Relaxed structures: Na2MgSnSe4

In Na2MgSnSe4, one Na atom in 8 (site 1 of 2) was replaced by Li, Cd or Pb. All runs used one cell of 32 atoms, in which the atoms and the lattice relaxed.

Li substituting for Na (site 1 of 2) in Na2MgSnSe4 (I-4), 1 in 8, relaxed in PBEsol (our DFT code):
{"group": "I-4", "cell": {"a": 9.648, "c": 19.344}, "sites": [["Li", "2d", 0, 0.5, 0.75], ["Mg", "4e", 0, 0, 0.2476], ["Mg", "4f", 0, 0.5, 0.0072], ["Na", "2a", 0, 0, 0], ["Na", "2b", 0, 0, 0.5], ["Na", "2c", 0, 0.5, 0.25], ["Na", "8g", 0.2381, 0.7433, 0.637], ["Se", "8g", 0.022, 0.2615, 0.0654], ["Se", "8g", 0.0248, 0.2684, 0.5559], ["Se", "8g", 0.0265, 0.7674, 0.3072], ["Se", "8g", 0.0332, 0.7504, 0.7975], ["Sn", "8g", 0.2455, 0.2521, 0.6265]]}

Li substituting for Na (site 1 of 2) in Na2MgSnSe4 (I-4), 1 in 8, relaxed in r2SCAN (VASP):
{"group": "I-4", "cell": {"a": 9.497, "c": 20.487}, "sites": [["Li", "2d", 0, 0.5, 0.75], ["Mg", "4e", 0, 0, 0.2488], ["Mg", "4f", 0, 0.5, 0.0051], ["Na", "2a", 0, 0, 0], ["Na", "2b", 0, 0, 0.5], ["Na", "2c", 0, 0.5, 0.25], ["Na", "8g", 0.2432, 0.7448, 0.6306], ["Se", "8g", 0.0234, 0.2628, 0.0647], ["Se", "8g", 0.0245, 0.2686, 0.5579], ["Se", "8g", 0.0246, 0.7679, 0.3096], ["Se", "8g", 0.0286, 0.7527, 0.8023], ["Sn", "8g", 0.2457, 0.2523, 0.6266]]}

Li substituting for Na (site 1 of 2) in Na2MgSnSe4 (I-4), 1 in 8, relaxed in HSE06 (our DFT code) (doubtful: it relaxed to a cell whose proportions differ from the given one's by over 8%):
{"group": "I-4", "cell": {"a": 9.402, "c": 21.297}, "sites": [["Li", "2d", 0, 0.5, 0.75], ["Mg", "4e", 0, 0, 0.2492], ["Mg", "4f", 0, 0.5, 0.0046], ["Na", "2a", 0, 0, 0], ["Na", "2b", 0, 0, 0.5], ["Na", "2c", 0, 0.5, 0.25], ["Na", "8g", 0.2435, 0.7448, 0.6296], ["Se", "8g", 0.0244, 0.2632, 0.0652], ["Se", "8g", 0.025, 0.7682, 0.3106], ["Se", "8g", 0.0252, 0.2692, 0.5592], ["Se", "8g", 0.0286, 0.7529, 0.8037], ["Sn", "8g", 0.2457, 0.2526, 0.6267]]}

Cd substituting for Na (site 1 of 2) in Na2MgSnSe4 (I-4), 1 in 8, relaxed in PBEsol (our DFT code):
{"group": "I-4", "cell": {"a": 9.397, "c": 21.404}, "sites": [["Cd", "2a", 0, 0, 0], ["Mg", "4e", 0, 0, 0.2537], ["Mg", "4f", 0, 0.5, 0.5017], ["Na", "2b", 0, 0, 0.5], ["Na", "2c", 0, 0.5, 0.25], ["Na", "2d", 0, 0.5, 0.75], ["Na", "8g", 0.2486, 0.2508, 0.8754], ["Se", "8g", 0.0187, 0.7679, 0.8086], ["Se", "8g", 0.0218, 0.2667, 0.5602], ["Se", "8g", 0.0223, 0.2541, 0.0575], ["Se", "8g", 0.0236, 0.7631, 0.313], ["Sn", "8g", 0.2436, 0.7485, 0.8744]]}

Cd substituting for Na (site 1 of 2) in Na2MgSnSe4 (I-4), 1 in 8, relaxed in r2SCAN (VASP):
{"group": "I-4", "cell": {"a": 9.312, "c": 22.072}, "sites": [["Cd", "2a", 0, 0, 0], ["Mg", "4e", 0, 0, 0.2527], ["Mg", "4f", 0, 0.5, 0.5023], ["Na", "2b", 0, 0, 0.5], ["Na", "2c", 0, 0.5, 0.25], ["Na", "2d", 0, 0.5, 0.75], ["Na", "8g", 0.2496, 0.7498, 0.6249], ["Se", "8g", 0.0182, 0.7683, 0.8099], ["Se", "8g", 0.021, 0.2668, 0.561], ["Se", "8g", 0.0215, 0.2568, 0.0583], ["Se", "8g", 0.0231, 0.764, 0.3129], ["Sn", "8g", 0.2445, 0.7482, 0.8743]]}

Cd substituting for Na (site 1 of 2) in Na2MgSnSe4 (I-4), 1 in 8, relaxed in HSE06 (our DFT code):
{"group": "I-4", "cell": {"a": 9.302, "c": 22.414}, "sites": [["Cd", "2a", 0, 0, 0], ["Mg", "4e", 0, 0, 0.2526], ["Mg", "4f", 0, 0.5, 0.5023], ["Na", "2b", 0, 0, 0.5], ["Na", "2c", 0, 0.5, 0.25], ["Na", "2d", 0, 0.5, 0.75], ["Na", "8g", 0.2492, 0.7497, 0.6246], ["Se", "8g", 0.0196, 0.7686, 0.8103], ["Se", "8g", 0.0231, 0.2674, 0.5614], ["Se", "8g", 0.0234, 0.2563, 0.0584], ["Se", "8g", 0.0245, 0.7645, 0.3134], ["Sn", "8g", 0.2444, 0.7487, 0.8743]]}

Pb substituting for Na (site 1 of 2) in Na2MgSnSe4 (I-4), 1 in 8, relaxed in PBEsol (our DFT code):
{"group": "I-4", "cell": {"a": 9.884, "c": 18.649}, "sites": [["Mg", "4e", 0, 0, 0.2454], ["Mg", "4f", 0, 0.5, 0.5056], ["Na", "2b", 0, 0, 0.5], ["Na", "2c", 0, 0.5, 0.25], ["Na", "2d", 0, 0.5, 0.75], ["Na", "8g", 0.2423, 0.2465, 0.3446], ["Pb", "2a", 0, 0, 0], ["Se", "8g", 0.0099, 0.2645, 0.5617], ["Se", "8g", 0.014, 0.2738, 0.0656], ["Se", "8g", 0.0315, 0.7653, 0.8087], ["Se", "8g", 0.041, 0.7658, 0.2979], ["Sn", "8g", 0.244, 0.2483, 0.6208]]}

Pb substituting for Na (site 1 of 2) in Na2MgSnSe4 (I-4), 1 in 8, relaxed in r2SCAN (VASP):
{"group": "I-4", "cell": {"a": 9.771, "c": 19.687}, "sites": [["Mg", "4e", 0, 0, 0.2541], ["Mg", "4f", 0, 0.5, 0.5035], ["Na", "2a", 0, 0, 0], ["Na", "2b", 0, 0, 0.5], ["Na", "2c", 0, 0.5, 0.25], ["Na", "8g", 0.244, 0.745, 0.1019], ["Pb", "2d", 0, 0.5, 0.75], ["Se", "8g", 0.0125, 0.766, 0.3123], ["Se", "8g", 0.0147, 0.7751, 0.8166], ["Se", "8g", 0.0297, 0.2659, 0.5589], ["Se", "8g", 0.036, 0.2669, 0.0514], ["Sn", "8g", 0.2442, 0.7484, 0.3736]]}
